Relaxed structures: Fm-3m LiBr(100) on I-42m Ag2ZnSnS4(001)

2 cells of LiBr(100) on 1 of Ag2ZnSnS4(001), with [010] along [100]; the film is strained by +0.2% and +0.2% in the plane and +0.1% along its normal. The learned potential PET-MAD placed the film on the substrate, for up to three pairs of terminations. DFT then relaxed up to 6 Å on each side of the interface, with the rest of the substrate held and the rest of the film rigid, and the same atoms of each slab alone.

The interface (8 Ag, 14 Br, 14 Li, 16 S, 4 Sn and 4 Zn atoms), relaxed in r2SCAN+rVV10:
60
Lattice="5.4507 0 0 0 5.4507 0 0 0 53.76" pbc="T T F"
Ag 2.716 0.005 6.527
S 1.13 1.625 6.938
S 4.308 3.839 6.934
Zn 2.724 2.728 8.325
Sn 5.448 0.004 8.384
S 4.025 1.396 9.773
S 1.421 4.066 9.773
Ag 2.725 0 11.414
Ag 0 2.725 11.414
S 1.328 1.328 13.054
S 4.122 4.122 13.054
Zn 0 0 14.452
Sn 2.725 2.725 14.452
S 4.122 1.328 15.851
S 1.328 4.122 15.851
Ag 2.725 0 17.49
Ag 0 2.725 17.49
S 1.397 1.397 19.13
S 4.054 4.054 19.13
Sn 0 0 20.528
Zn 2.725 2.725 20.528
S 4.054 1.397 21.927
S 1.397 4.054 21.927
Ag 2.725 0 23.566
Ag 0 2.725 23.566
S 1.306 1.343 25.212
S 4.145 4.108 25.211
Sn 2.726 2.724 26.604
Zn 0.001 5.449 26.637
S 3.879 1.107 28.019
S 1.576 4.346 28.018
Ag 0.001 2.728 28.677
Li 3.986 1.292 30.92
Br 1.352 1.373 30.941
Br 4.109 4.094 30.941
Li 1.475 4.176 30.915
Li 1.35 1.386 33.619
Br 4.086 1.367 33.641
Br 1.377 4.103 33.64
Li 4.115 4.085 33.619
Br 1.369 1.373 36.35
Li 4.095 1.373 36.35
Li 1.369 4.099 36.35
Br 4.095 4.099 36.35
Li 1.369 1.373 39.074
Br 4.095 1.373 39.074
Br 1.369 4.099 39.074
Li 4.095 4.099 39.074
Br 1.369 1.373 41.798
Li 4.095 1.373 41.798
Li 1.369 4.099 41.798
Br 4.095 4.099 41.798
Br 4.097 1.371 44.478
Br 1.371 4.097 44.478
Li 1.382 1.381 44.561
Li 4.108 4.106 44.561
Li 4.095 1.377 47.039
Li 1.37 4.102 47.039
Br 1.37 1.372 47.272
Br 4.095 4.098 47.272

The strained slab of Fm-3m LiBr(100) alone (14 Br and 14 Li atoms), relaxed in r2SCAN+rVV10:
28
Lattice="5.4507 0 0 0 5.4507 0 0 0 30.24" pbc="T T F"
Br 1.372 1.376 6.923
Br 4.098 4.101 6.923
Li 4.096 1.377 7.156
Li 1.371 4.103 7.156
Li 1.372 1.378 9.633
Li 4.097 4.103 9.633
Br 4.098 1.376 9.716
Br 1.373 4.101 9.716
Br 1.371 1.377 12.396
Li 4.096 1.377 12.396
Li 1.371 4.102 12.396
Br 4.096 4.102 12.396
Li 1.371 1.377 15.12
Br 4.096 1.377 15.12
Br 1.371 4.102 15.12
Li 4.096 4.102 15.12
Br 1.371 1.377 17.843
Li 4.096 1.377 17.843
Li 1.371 4.102 17.843
Br 4.096 4.102 17.843
Br 4.098 1.375 20.523
Br 1.373 4.1 20.523
Li 1.384 1.384 20.606
Li 4.109 4.109 20.606
Li 4.097 1.38 23.084
Li 1.371 4.106 23.084
Br 1.372 1.376 23.317
Br 4.097 4.101 23.317
